Relaxed structures: P6/mmm ZrB2(11-20) on P63mc GaN(11-20)

3 cells of ZrB2(11-20) on 2 of GaN(11-20), with [1-100] along [1-100]; the film is strained by +0.6% and −2.6% in the plane and +0.7% along its normal. The learned potential PET-MAD placed the film on the substrate, for up to three pairs of terminations. DFT then relaxed up to 6 Å on each side of the interface, with the rest of the substrate held and the rest of the film rigid, and the same atoms of each slab alone.

The interface (48 B, 48 Ga, 48 N and 24 Zr atoms), relaxed in r2SCAN+rVV10:
168
Lattice="0 5.512 0 -10.3655 0 0 0 0 44.8" pbc="T T F"
N -7.115 0.934 7.147
N -1.933 0.934 7.147
N -9.708 4.575 7.148
N -4.525 4.575 7.148
Ga -5.309 0.725 7.376
Ga -0.126 0.725 7.376
Ga -7.901 4.783 7.374
Ga -2.718 4.783 7.374
N -9.723 1.835 8.734
N -4.54 1.835 8.734
Ga -7.774 1.857 8.696
Ga -2.591 1.857 8.696
N -7.133 3.675 8.734
Ga -5.184 3.653 8.695
N -1.95 3.675 8.734
Ga -0.002 3.653 8.695
N -7.143 0.927 10.324
N -1.96 0.927 10.324
N -9.734 4.583 10.324
N -4.551 4.583 10.324
Ga -5.188 0.911 10.352
Ga -0.005 0.911 10.352
Ga -7.779 4.6 10.351
Ga -2.597 4.6 10.351
N -9.727 1.837 11.919
Ga -7.774 1.837 11.919
N -4.544 1.837 11.919
Ga -2.592 1.837 11.919
N -7.135 3.675 11.919
Ga -5.183 3.675 11.919
N -1.953 3.675 11.919
Ga 0 3.675 11.919
N -7.135 0.919 13.51
Ga -5.183 0.919 13.51
N -1.953 0.919 13.51
Ga 0 0.919 13.51
N -9.727 4.593 13.51
Ga -7.774 4.593 13.51
N -4.544 4.593 13.51
Ga -2.592 4.593 13.51
N -9.727 1.837 15.101
Ga -7.774 1.837 15.101
N -4.544 1.837 15.101
Ga -2.592 1.837 15.101
N -7.135 3.675 15.101
Ga -5.183 3.675 15.101
N -1.953 3.675 15.101
Ga 0 3.675 15.101
N -7.135 0.919 16.692
Ga -5.183 0.919 16.692
N -1.953 0.919 16.692
Ga 0 0.919 16.692
N -9.727 4.593 16.692
Ga -7.774 4.593 16.692
N -4.544 4.593 16.692
Ga -2.592 4.593 16.692
N -9.727 1.837 18.283
Ga -7.774 1.837 18.283
N -4.544 1.837 18.283
Ga -2.592 1.837 18.283
N -7.135 3.675 18.283
Ga -5.183 3.675 18.283
N -1.953 3.675 18.283
Ga 0 3.675 18.283
N -7.11 0.89 19.838
Ga -0.018 0.928 19.832
Ga -7.791 4.597 19.817
Ga -5.162 0.91 19.916
N -1.97 0.931 19.896
N -9.748 4.612 19.861
N -4.51 4.585 19.881
Ga -2.569 4.586 19.925
N -9.684 1.91 21.326
N -7.054 3.608 21.284
Ga -7.738 1.817 21.408
Ga -2.626 1.833 21.512
Ga -5.122 3.667 21.475
Ga -0.023 3.696 21.477
N -4.566 1.806 21.589
N -1.976 3.678 21.591
Ga -10.355 0.972 22.828
Ga -7.665 4.54 22.782
N -9.615 4.744 22.9
N -7.163 0.833 22.989
N -1.934 0.873 23.029
N -4.561 4.581 23.124
Ga -5.23 0.938 23.275
Ga -2.579 4.575 23.297
N -10.049 2.158 24.314
N -7.332 3.39 24.294
Ga -8.147 1.526 24.518
Ga -5.419 3.776 24.634
Ga -9.33 4.011 24.628
Ga -1.703 1.787 24.674
N -2.035 3.8 25.044
N -5.065 1.701 25.09
B -5.204 0.873 26.395
B -1.878 4.601 26.373
Zr -3.552 2.739 26.517
Zr -6.982 2.793 26.546
B -1.843 0.845 26.555
B -8.6 0.859 26.572
Zr -0.065 2.666 26.572
B -8.801 4.618 26.598
B -5.226 4.633 26.561
B -5.264 1.829 28.046
B -1.805 3.643 28.032
B -8.679 1.821 28.092
B -1.825 1.814 28.081
B -8.74 3.649 28.096
B -5.248 3.66 28.084
Zr -6.973 5.487 28.073
Zr -3.533 5.495 28.07
Zr -0.088 5.501 28.065
B -8.706 0.898 29.683
B -5.255 0.901 29.662
B -1.807 0.895 29.684
Zr -6.983 2.737 29.696
Zr -3.531 2.737 29.685
Zr -0.078 2.735 29.694
B -8.718 4.573 29.685
B -5.254 4.577 29.688
B -1.806 4.572 29.657
B -8.712 1.816 31.276
B -5.255 1.82 31.268
B -1.804 1.815 31.273
B -8.713 3.656 31.276
B -5.256 3.657 31.274
B -1.804 3.653 31.266
Zr -6.983 5.494 31.274
Zr -3.529 5.492 31.274
Zr -0.077 5.49 31.271
B -8.712 0.899 32.864
B -5.257 0.899 32.864
B -1.802 0.899 32.864
Zr -6.985 2.736 32.864
Zr -3.53 2.736 32.864
Zr -0.074 2.736 32.864
B -8.712 4.574 32.864
B -5.257 4.574 32.864
B -1.802 4.574 32.864
B -8.711 1.815 34.445
B -5.256 1.815 34.445
B -1.801 1.815 34.445
B -8.713 3.658 34.444
B -5.257 3.658 34.444
B -1.802 3.658 34.444
Zr -6.984 5.493 34.464
Zr -3.529 5.493 34.464
Zr -0.074 5.493 34.464
Zr -6.984 2.736 36.042
Zr -3.529 2.736 36.042
Zr -0.074 2.736 36.042
B -8.711 0.891 36.068
B -5.256 0.891 36.068
B -1.801 0.891 36.068
B -8.712 4.583 36.069
B -5.257 4.583 36.069
B -1.802 4.583 36.069
B -8.712 1.869 37.545
B -5.257 1.869 37.545
B -1.802 1.869 37.545
B -8.714 3.598 37.543
B -5.259 3.598 37.543
B -1.804 3.598 37.543
Zr -6.985 5.491 37.689
Zr -3.53 5.491 37.689
Zr -0.074 5.491 37.689

The strained slab of P6/mmm ZrB2(11-20) alone (48 B and 24 Zr atoms), relaxed in r2SCAN+rVV10:
72
Lattice="0 5.512 0 -10.3655 0 0 0 0 25.6" pbc="T T F"
Zr -6.949 2.728 7.147
Zr -3.494 2.728 7.147
Zr -0.039 2.728 7.147
B -8.677 0.84 7.317
B -5.222 0.84 7.317
B -1.767 0.84 7.317
B -8.677 4.616 7.317
B -5.222 4.616 7.317
B -1.767 4.616 7.317
B -8.677 1.822 8.791
B -5.222 1.822 8.791
B -1.767 1.822 8.791
B -8.677 3.633 8.791
B -5.222 3.633 8.791
B -1.767 3.633 8.791
Zr -6.949 5.484 8.805
Zr -3.494 5.484 8.805
Zr -0.039 5.484 8.805
B -8.677 0.898 10.412
B -5.222 0.898 10.412
B -1.767 0.898 10.412
Zr -6.949 2.728 10.415
Zr -3.494 2.728 10.415
Zr -0.039 2.728 10.415
B -8.677 4.558 10.412
B -5.222 4.558 10.412
B -1.767 4.558 10.412
B -8.677 1.806 12.002
B -5.222 1.806 12.001
B -1.767 1.806 12.002
B -8.677 3.65 12.001
B -5.222 3.65 12.001
B -1.767 3.65 12.001
Zr -6.949 5.484 12.015
Zr -3.494 5.484 12.015
Zr -0.039 5.484 12.015
B -8.677 0.89 13.594
B -5.222 0.89 13.594
B -1.767 0.89 13.594
Zr -6.949 2.728 13.594
Zr -3.494 2.728 13.594
Zr -0.039 2.728 13.594
B -8.677 4.565 13.594
B -5.222 4.565 13.594
B -1.767 4.565 13.594
B -8.676 1.807 15.174
B -5.221 1.807 15.174
B -1.766 1.807 15.174
B -8.677 3.649 15.173
B -5.222 3.649 15.173
B -1.767 3.649 15.173
Zr -6.949 5.484 15.194
Zr -3.494 5.484 15.194
Zr -0.039 5.484 15.194
B -8.676 0.882 16.797
B -5.221 0.882 16.797
B -1.765 0.882 16.797
Zr -6.949 2.727 16.772
Zr -3.494 2.727 16.772
Zr -0.038 2.727 16.772
B -8.677 4.574 16.798
B -5.222 4.574 16.798
B -1.767 4.574 16.798
B -8.677 1.861 18.274
B -5.222 1.861 18.274
B -1.767 1.861 18.274
B -8.679 3.59 18.272
B -5.224 3.59 18.272
B -1.768 3.59 18.272
Zr -6.949 5.483 18.418
Zr -3.494 5.483 18.418
Zr -0.039 5.483 18.418
